Relaxed structures from a DFT study of the reaction O-Hf(NEtMe)3* + OH → O-Hf(NEtMe)2(NMeCHMe)* + H2O (hydrogen abstraction by a radical; following O-H* + Hf(NEtMe)4 → O-Hf(NEtMe)3* + HNEtMe; the grafted Hf is bonded to one O and one OH of the surface) on α-cristobalite SiO2(101) with 4.9 single silanols per nm²

They can include metastable forms and reference structures, such as a clean host or a free molecule. Learned potentials proposed many of the starting structures, and made any amorphous part.

A slab (C9H38HfN3O64Si32, net moment 1 μB), relaxed in r2SCAN+rVV10 with the first 40 atoms held:
147
Lattice="12.8567 0 0 -2.0524 12.6918 0 0 0 27.5" pbc="T T F"
H 7.08 2.814 6
H 3.353 5.987 6
H -0.375 9.16 6
H 8.755 12.333 6
H 1.73 0.184 6.474
H 10.859 3.357 6.474
H 7.132 6.53 6.474
H 3.405 9.703 6.474
O 5.86 1.102 7.332
O 2.133 4.275 7.332
O 11.262 7.448 7.332
O 7.535 10.621 7.332
Si 6.589 2.542 7.355
Si 2.862 5.715 7.355
Si -0.866 8.888 7.355
Si 8.264 12.061 7.355
Si 2.254 0.295 7.843
O 9.267 0.518 7.773
Si 11.383 3.467 7.843
O 5.539 3.691 7.773
Si 7.656 6.64 7.843
O 1.812 6.864 7.773
Si 3.929 9.813 7.843
O 10.941 10.037 7.773
O 0 2.816 7.898
O 9.129 5.989 7.898
O 5.402 9.162 7.898
O 1.675 12.335 7.898
Si 5.232 0.017 8.345
O 2.383 1.84 8.29
Si 1.505 3.19 8.345
O 11.512 5.013 8.29
Si 10.634 6.363 8.345
O 7.785 8.186 8.29
Si 6.907 9.536 8.345
O 4.058 11.358 8.29
O 7.806 2.577 8.414
O 4.078 5.75 8.414
O 0.351 8.923 8.414
O 9.481 12.096 8.414
Si 9.106 1.719 8.852
O 10.407 2.676 8.865
Si 5.379 4.893 8.852
O 6.68 5.849 8.863
Si 1.651 8.063 8.852
O 2.952 9.021 8.863
Si 10.782 11.238 8.852
O -0.776 12.196 8.863
O 5.215 0.683 9.814
O 1.524 3.822 9.828
O 10.656 6.999 9.826
O 6.915 10.188 9.823
O 1.469 7.46 10.339
O 10.596 10.66 10.348
O 8.924 1.141 10.353
O 5.2 4.322 10.352
O 9.214 5.321 11.245
O 5.474 8.501 11.214
O 1.716 11.713 11.223
Si 4.543 0.44 11.261
O 0.071 2.163 11.26
Si 0.858 3.581 11.273
Si 9.988 6.745 11.267
Si 6.255 9.917 11.264
O -0.162 4.794 11.596
O 8.956 7.941 11.601
O 5.219 11.098 11.645
O 3.554 1.649 11.658
Si 9.403 1.341 11.888
Si 5.671 4.537 11.887
Si 1.94 7.697 11.871
Si 11.084 10.854 11.883
O 10.871 0.734 12.149
O 7.139 3.917 12.148
O 3.411 7.084 12.141
O -0.306 10.241 12.127
O 2.066 9.265 12.2
O 5.755 0.456 12.339
O 9.506 2.902 12.28
O 5.802 6.104 12.259
O -1.667 12.419 12.272
Si 12.421 1.111 12.391
O 2.003 3.612 12.41
Si 8.687 4.288 12.385
O 11.145 6.776 12.397
Si 4.956 7.472 12.363
O 7.42 9.939 12.385
Si 1.245 10.651 12.371
Si -0.381 5.919 12.742
Si 8.743 9.076 12.738
Si 4.998 12.278 12.723
O 8.346 0.542 12.825
Si 3.337 2.779 12.815
O 4.617 3.777 12.84
O 0.885 6.922 12.827
O 10.017 10.063 12.812
O 8.917 4.97 13.849
O 5.192 8.182 13.816
O 1.575 11.292 13.791
O -0.215 1.779 13.862
H 6.105 8.162 14.138
H 0.684 1.737 14.217
H 6.28 1.852 14.156
H 9.827 4.94 14.176
O -0.725 5.204 14.166
O 8.391 8.371 14.166
O 4.619 11.629 14.193
O 3.034 2.15 14.261
H -0.302 4.358 14.349
H 8.772 7.503 14.336
H 4.857 10.703 14.342
H 3.784 1.815 14.864
H -0.368 12.518 14.918
H -1.178 10.164 15.149
C 6.285 1.787 15.242
H 10.357 11.336 15.235
Hf 2.422 11.762 15.521
H 7.188 1.249 15.557
H 6.349 2.808 15.631
N 5.054 1.149 15.722
H 3.448 8.259 15.695
C -1.604 10.975 15.744
H 1.852 8.987 15.83
C -0.593 12.105 15.905
C 2.823 8.9 16.334
N 3.412 10.236 16.413
H 1 0.227 16.493
H 5.418 9.555 16.504
N 0.659 11.702 16.529
H 10.944 10.568 16.709
H 5.172 11.266 16.9
C 4.735 10.267 16.998
C 4.994 1.063 17.115
H 2.9 1.486 17.31
H 2.112 7.259 17.54
H 5.956 1.073 17.636
C 2.618 8.216 17.682
C 3.828 1.614 17.866
C 0.492 11.299 17.91
H 3.97 2.692 18.036
H -0.047 10.348 18.01
H 4.733 10.022 18.067
H 3.569 8.014 18.176
H 2.01 8.831 18.347
H 1.465 11.181 18.388
H -0.073 12.055 18.476
H 3.717 1.146 18.845
